Relaxed structures from a DFT study of interstitial O near the interface of amorphous HfO2 on amorphous InGaZnO4

They can include metastable forms and reference structures, such as a clean host or a free molecule. Learned potentials proposed many of the starting structures, and made any amorphous part.

A periodic cell (Ga40Hf80In40O321Zn40, charge -1, net moment 1 μB), relaxed in HSE06:
521
Lattice="11 11 0 -11 11 0 0 0 26.3517" pbc="T T T"
O 7.917 12.013 0.042
O -4.914 8.366 0.096
O 6.091 8.373 0.095
O -3.101 12 0.069
In -9.256 9.284 0.248
In 1.736 9.286 0.269
O 4.398 5.697 0.436
O 4.413 16.698 0.434
O -5.8 11.061 0.485
O 5.199 11.068 0.479
Ga 0.886 4.329 0.718
O -7.539 8.25 0.677
O 3.464 8.261 0.667
Ga 0.897 15.317 0.736
O -0.615 16.567 0.837
In -1.46 2.133 0.89
O -0.618 5.579 0.869
In -1.472 13.126 0.891
Zn -5.744 13.002 1.019
Zn 5.25 13.003 1.02
O 0.2 7.953 1.134
O 0.221 18.938 1.112
O -3.335 9.745 1.521
O 7.673 9.762 1.502
Zn -3.996 7.484 1.598
Zn 6.988 7.46 1.594
O -3.796 5.403 1.692
O -3.792 16.39 1.683
In -6.147 9.551 1.826
In 4.86 9.553 1.817
O -10.233 10.271 1.849
In -1.28 20.544 1.842
In -1.284 9.539 1.874
O 0.762 10.281 1.863
In -9.106 12.022 1.915
In 1.901 12.026 1.923
O 0.827 2.855 2.008
O 1.858 5.39 1.954
Zn 7.291 11.575 2.049
O 0.849 13.865 2.037
O 1.864 16.392 1.964
Zn -3.711 11.564 2.067
Ga -1.982 5.495 2.23
In 3.66 6.595 2.192
O -7.334 13.126 2.196
O 3.671 13.136 2.212
Ga -1.973 16.486 2.199
In 3.66 17.589 2.196
O -2.196 7.432 2.321
O -2.192 18.43 2.271
O -4.356 13.402 2.38
O 6.647 13.407 2.372
Ga 0.671 6.768 2.48
Ga 0.677 17.773 2.477
O -1.746 3.649 2.635
O -1.719 11.841 2.642
O 9.278 11.852 2.635
O -1.736 14.641 2.626
O -5.623 7.737 2.767
O 5.377 7.743 2.773
O -7.781 10.432 2.826
O 3.221 10.434 2.818
Zn 2.939 3.757 2.862
Zn 2.953 14.754 2.92
Zn -4.785 15.203 2.941
Zn 6.203 15.201 2.927
O 1.999 7.833 3.118
O 2.001 18.83 3.133
O 4.496 4.878 3.435
O -5.133 10.831 3.397
O 5.867 10.84 3.384
O 4.505 15.899 3.464
O -0.518 5.916 3.631
Ga -9.357 9.62 3.573
Ga 1.648 9.62 3.579
O -0.528 16.914 3.604
Zn -6.748 11.921 3.71
Zn 4.246 11.911 3.719
In 0.111 3.838 3.792
In 0.122 14.85 3.802
O -0.684 9.29 3.933
Zn -2.835 13.45 3.856
Zn 8.155 13.454 3.86
O -0.694 20.297 3.9
O -9.776 11.618 4.08
O 1.229 11.618 4.094
O -3.314 5.991 4.54
In -1.866 7.596 4.524
O -3.352 17.022 4.505
In -1.888 18.61 4.477
O 2 4.023 4.554
In -0.796 11.37 4.594
In 10.19 11.375 4.574
O 2.007 15.065 4.596
In -5.173 7.197 4.73
In 5.804 7.233 4.762
Ga 6.846 10.404 4.847
O 3.705 6.882 4.919
Ga -4.152 10.383 4.857
O -3.696 8.656 4.973
O 7.301 8.678 4.972
O -4.226 14.316 5.018
O 6.758 14.31 5.021
O 3.725 17.899 4.952
O -0.805 2.642 5.183
O -2.82 11.689 5.217
O 8.168 11.702 5.226
O -0.784 13.641 5.185
O -8.92 9.473 5.427
O 2.098 9.474 5.422
O -7.239 12.709 5.386
O 3.735 12.708 5.386
In 3.641 4.877 5.475
In 3.646 15.902 5.542
Ga -3.741 4.831 5.906
Ga -3.737 15.86 5.882
Ga 3.012 8.047 6.115
Ga -7.956 8.082 6.136
In 2.018 11.637 6.097
In -8.979 11.655 6.076
Zn -5.553 13.176 6.067
Zn 5.412 13.186 6.069
O -5.343 5.67 6.309
O 5.643 5.659 6.303
O -5.009 11.102 6.33
O 5.959 11.109 6.312
O -1.04 18.52 6.387
O -1.091 7.512 6.472
O -0.028 10.754 6.495
O -0.044 21.763 6.459
O 4.745 8.506 6.733
Zn 0.405 19.817 6.728
O -6.237 8.555 6.753
Zn 0.383 8.807 6.777
Ga -0.387 3.058 6.934
Ga -0.368 14.073 6.933
Ga -3.26 11.983 7.083
Ga 7.695 11.983 7.098
O 1.798 7.437 7.318
O -2.581 15.902 7.302
O 0.043 4.776 7.393
O -2.7 4.918 7.426
O 0.125 15.783 7.381
O 1.842 18.467 7.355
O 3.271 4.515 7.464
Ga -6.116 10.22 7.519
Ga 4.864 10.179 7.485
Ga -1.182 17.115 7.512
O 0.992 1.943 7.575
Ga -1.258 6.105 7.597
O 0.993 12.947 7.597
O 3.332 15.556 7.557
Zn -5.399 7.045 7.712
O -7.86 10.794 7.709
O 3.128 10.771 7.731
O -4.518 13.241 7.71
O -1.803 13.174 7.74
O 6.444 13.276 7.701
O -1.837 2.188 7.754
Zn 5.538 6.989 7.767
O -2.536 10.589 8.03
O 8.419 10.586 8.043
Zn 1.724 5.627 8.054
Zn 1.769 16.658 8.054
In -0.619 11.399 8.435
In 10.355 11.384 8.383
O 7.131 7.304 8.742
O -3.8 7.39 8.705
O 0.595 9.556 8.841
O 0.61 20.591 8.789
In -3.226 3.468 8.937
In -3.157 14.499 8.891
Ga 4.346 4.543 9.001
O 5.743 10.473 9.03
Zn 2.016 2.317 9.142
O -5.248 10.531 9.084
O 4.395 6.448 9.245
O -6.461 6.534 9.24
Zn 1.959 13.364 9.181
O -0.706 17.762 9.224
O -0.794 6.663 9.343
In 7.497 9.212 9.293
In -3.446 9.3 9.329
Ga -8.639 10.092 9.259
Ga 2.351 10.106 9.295
Ga 4.22 15.606 9.251
Zn 5.424 12.413 9.503
Zn -5.485 12.52 9.501
O -4.848 15.583 9.516
O -7.095 13.803 9.563
O 3.864 13.762 9.604
O 2.148 5.581 10.015
O -7.357 9.023 10.007
O 6.08 15.546 9.997
O 2.459 16.514 10.046
Ga -0.106 19.401 10.017
Ga -0.134 8.333 10.05
O 3.566 8.999 10.078
O -0.919 0.921 10.323
O -8.896 11.547 10.292
O 2.029 11.587 10.299
O 7.113 12.994 10.293
O -0.916 11.934 10.386
O -3.761 13.061 10.357
O -1.784 15.052 10.385
In -4.69 6.69 10.53
Ga 3.051 7.196 10.51
Ga 3.183 18.255 10.506
O -1.737 20.06 10.55
In 6.218 6.527 10.608
O -1.736 9.021 10.596
O -2.068 3.983 10.668
Ga -1.359 16.805 10.675
Ga -1.435 5.706 10.805
O 1.287 2.849 10.892
O 1.222 13.998 10.909
O 1.4 18.996 11.018
O 1.316 7.989 11.115
O 6.413 8.768 11.089
O -4.568 8.859 11.103
Ga -6.096 9.989 11.114
Ga 4.873 9.833 11.226
O 4.882 11.685 11.305
O -6.079 11.834 11.303
In 8.366 11.781 11.366
Zn 0.583 0.597 11.547
Ga 1.607 4.543 11.454
O -2.806 17.516 11.488
O -2.88 6.48 11.612
Zn 0.577 11.468 11.623
In -2.571 11.861 11.589
In 3.275 12.916 11.623
In -7.76 12.976 11.629
Ga 1.782 15.634 11.577
Zn 6.787 14.439 11.691
O 4.334 6.867 11.846
Zn -4.403 14.212 11.793
O 0.082 16.433 11.781
O -6.465 6.813 11.87
O -0.065 5.245 11.952
In -0.691 14.341 12.057
O 3.25 4.049 12.249
O 3.455 14.997 12.16
O -4.925 15.91 12.347
In -2.425 8.457 12.544
In -2.48 19.472 12.464
O 0.194 20.941 12.544
In -1.16 3.314 12.588
O 0.153 9.929 12.68
O -6.757 9.572 12.807
Ga 4.337 5.355 12.867
O 7.942 10.53 12.901
O 7.866 13.229 12.9
Ga 4.437 16.311 12.895
Ga 0.996 19.325 12.912
Ga 0.972 8.33 13.006
O 4.316 9.555 12.976
O -2.895 10.465 13.021
O -0.557 12.535 13.013
O -0.39 1.492 13.086
O -3.599 13.04 13.071
O 6.142 15.572 13.18
O -8.553 12.099 13.345
O 2.328 12.074 13.263
O 2.003 17.682 13.343
O -0.683 7.482 13.418
Zn -3.4 16.751 13.416
O -0.661 18.515 13.35
O 1.954 6.742 13.483
Zn -5.504 8.362 13.481
O 1.014 14.887 13.503
Zn -3.35 5.861 13.722
O -1.64 15.601 13.665
O 0.844 3.857 13.76
O 7.236 7.621 13.79
O -3.823 7.677 13.848
Zn 5.595 8.441 13.77
Zn 10.116 10.684 13.918
O -1.81 4.707 14.023
Zn -0.981 10.708 13.993
Hf 0.15 16.745 14.041
Zn -7.875 10.394 14.112
Hf 0.215 5.758 14.191
Zn 3.145 10.466 14.17
Hf 7.185 11.958 14.524
Hf 1.118 13.125 14.529
Hf 1.15 2.049 14.576
O 4.288 5.566 14.71
Hf -3.884 11.968 14.743
O 4.205 16.503 14.726
O 1.787 19.847 14.668
O 1.835 8.923 14.761
O 5.39 13.166 14.827
O -3.908 15.817 15.087
O -5.71 13.297 15.227
Hf 2.946 18.191 15.207
Hf 3.008 7.264 15.289
O -6.299 8.197 15.315
O 8.693 10.812 15.29
Hf 5.539 15.122 15.347
O 4.764 8.265 15.54
O -2.319 10.845 15.455
O -10.616 11.254 15.534
O 0.406 11.342 15.504
O -0.54 13.755 15.584
O -0.51 2.657 15.711
Hf -2.109 15.17 15.71
O 1.597 16.755 15.704
O 1.669 5.805 15.811
O -5.208 10.806 15.77
O 5.932 10.841 15.765
O 7.99 13.302 15.786
Hf -5.657 15.198 15.812
O -0.869 16.822 15.826
O -2.99 13.265 15.936
O 2.442 13.618 15.917
O -3.892 5.17 15.96
O -0.814 5.93 15.972
O -8.542 13.437 16.035
Hf -1.861 4.176 16.119
O -7.925 10.694 16.056
O 3.126 10.911 16.074
Hf 9.635 12.053 16.537
Hf 4.503 12.297 16.545
Hf -1.296 12.143 16.573
Hf 1.271 9.824 16.736
Hf -6.68 12.145 16.663
Hf 1.256 20.728 16.731
Hf -5.167 8.972 16.793
O -3.412 8.083 16.922
O 7.547 7.816 17
Hf 5.992 9.11 17.012
O 4.755 14.588 17.048
O -0.18 8.257 17.148
O 2.399 18.874 17.112
O -0.244 19.162 17.09
O 2.422 7.925 17.177
Hf 0.54 17.289 17.328
O -6.891 14.966 17.402
Hf 0.625 6.38 17.454
O 0.152 4.199 17.556
O 0.173 15.191 17.573
O -4.546 15.363 17.559
Hf 2.041 14.393 17.728
O -2.444 15.846 17.674
Hf 2.069 3.392 17.791
O -0.556 10.648 17.815
O 10.297 10.554 17.796
O -2.428 4.628 17.947
O -5.817 7.388 17.909
Hf -3.965 6.131 17.975
O 5.898 12.385 18.048
O 5.181 7.482 18.079
Hf -1.901 8.828 18.14
O -5.189 12.496 18.066
Hf -1.942 19.707 18.144
O -1.668 1.914 18.343
O 7.567 10.104 18.291
O 3.442 12.986 18.346
O -8.929 10.23 18.441
O 2.139 10.27 18.434
O -7.621 12.867 18.395
O -1.667 12.983 18.369
Hf -4.195 17.244 18.35
O -6 9.938 18.453
O 4.932 9.971 18.586
O -3.056 10.449 18.563
O 2.257 16.261 18.583
O 2.15 5.328 18.66
Hf -7.443 8.424 18.999
O 1.041 13.188 18.971
O 1.004 2.184 19.075
Hf 3.482 8.516 19.051
Hf 5.276 14.083 19.122
Hf -5.724 14.281 19.107
O 6.025 15.95 19.116
Hf -0.937 3.685 19.244
O -2.743 7.192 19.188
Hf -0.921 14.702 19.227
O -0.379 6.046 19.311
O -0.36 17.026 19.271
O -2.753 18.23 19.361
Hf 6.318 11.188 19.741
Hf -1.319 11.412 19.709
Hf 9.867 11.395 19.702
O 1.668 18.777 19.724
O 1.605 7.831 19.759
Hf -4.687 11.303 19.754
Hf 2.548 11.789 19.793
O -5.261 16.367 19.788
Hf -8.431 11.732 19.856
O -0.941 20.138 19.91
O -1.009 9.146 19.972
O 6.87 13.364 20.216
O -4.163 13.49 20.198
O -2.376 15.654 20.306
Hf 1.395 5.846 20.441
O 4.589 12.227 20.444
Hf 1.444 16.82 20.362
O -2.272 4.636 20.472
O -6.406 12.178 20.492
O -6.756 7.403 20.604
O -7.915 9.818 20.625
O 4.21 7.598 20.718
O 2.98 9.909 20.684
O 8.189 10.989 20.74
O -10.386 11.153 20.748
O 0.534 11.218 20.707
O -1.246 2.159 20.811
O -1.28 13.23 20.811
O -6.822 14.766 20.767
O 4.294 14.84 20.773
O 0.434 15.11 20.813
O 0.448 4.113 20.857
Hf -1.721 6.52 20.903
Hf -1.679 17.455 20.945
O -2.901 11.186 20.965
Hf 0.772 9.157 21.111
Hf 0.8 20.082 21.071
O -4.977 9.822 21.431
O 6.049 9.855 21.472
O -8.65 12.96 21.527
O 2.331 13.027 21.473
Hf 4.685 5.671 21.604
Hf -3.39 3.485 21.697
Hf -3.309 14.487 21.732
Hf 4.598 16.67 21.727
O 0.165 18.02 21.735
O 0.127 7.031 21.775
Hf 0.456 2.286 21.887
O -2.999 7.755 21.855
Hf 0.426 13.253 21.899
O -2.921 18.713 21.92
O -4.465 5.21 22.105
O 2.562 5.915 22.052
O 2.509 16.861 22.053
O -4.437 16.143 22.249
Hf -6.771 9.198 22.276
Hf 4.211 9.171 22.27
Hf -6.785 13.298 22.328
Hf 4.188 13.283 22.333
Hf -3.065 9.71 22.367
Hf 7.969 9.684 22.354
O -0.89 9.537 22.594
O 2.118 19.642 22.618
O -0.864 20.522 22.572
O 2.088 8.668 22.652
O -2.069 5.512 22.838
O -2.029 16.371 22.759
O -6.934 11.161 22.876
O 4.076 11.191 22.86
O -4.739 13.407 22.89
O 6.208 13.436 22.908
O -5.909 7.335 23.094
O 5.154 7.323 23.096
O 4.199 4.245 23.211
O 4.159 15.248 23.243
O -2.257 2.847 23.273
O -2.201 13.788 23.317
O 0.619 0.814 23.482
Hf -3.734 6.669 23.518
Hf 1.548 6.946 23.486
O 0.623 11.798 23.48
Hf -3.745 17.642 23.534
Hf 1.546 17.94 23.486
O 0.437 3.381 23.577
O 0.46 14.368 23.577
O -2.483 11.045 24.028
O 8.53 11.061 23.967
O -3.739 8.707 24.081
O 7.284 8.714 24.081
O -7.68 13.085 24.339
O 3.311 13.076 24.336
Hf -1.29 4.373 24.361
Hf -0.586 10.396 24.399
Hf -1.275 15.35 24.389
Hf -0.58 21.408 24.37
O -7.003 9.219 24.526
O 4.019 9.216 24.498
O 0.094 5.998 24.597
O -4.864 11.276 24.588
O 6.143 11.29 24.587
Hf -3.642 12.935 24.574
Hf 7.341 12.964 24.575
O 0.097 16.994 24.577
O 2.977 6.317 24.717
O 2.971 17.316 24.721
O -5.087 5.786 24.853
O 0.626 8.605 24.924
Hf -6.856 11.201 24.895
Hf 4.15 11.194 24.882
O -5.078 16.788 24.9
O 0.635 19.598 24.901
Hf 1.229 2.03 25.023
Hf 1.238 13.018 25.024
Hf 4.015 4.314 25.173
O -2.492 6.318 25.216
Hf 4.019 15.312 25.212
O -2.451 17.277 25.151
Hf -6.386 7.384 25.326
Hf 4.619 7.375 25.325
O -2.743 3.568 25.621
O -2.735 14.544 25.643
Hf -3.703 9.978 25.774
Hf 7.298 9.98 25.758
O -5.419 14.059 25.768
O 5.586 14.062 25.77
O -0.188 0.772 25.936
Hf -0.842 7.245 25.868
O -1.691 9.209 25.895
O -0.189 11.769 25.943
Hf -0.834 18.246 25.851
O -1.68 20.211 25.878
O -0.243 3.299 25.958
O 2.268 3.678 26.007
O -0.225 14.283 25.97
O 2.281 14.662 26.031
O -8.607 11.337 26.127
O 2.397 11.334 26.126
Zn -4.134 4.793 26.244
Zn -4.169 15.728 26.264
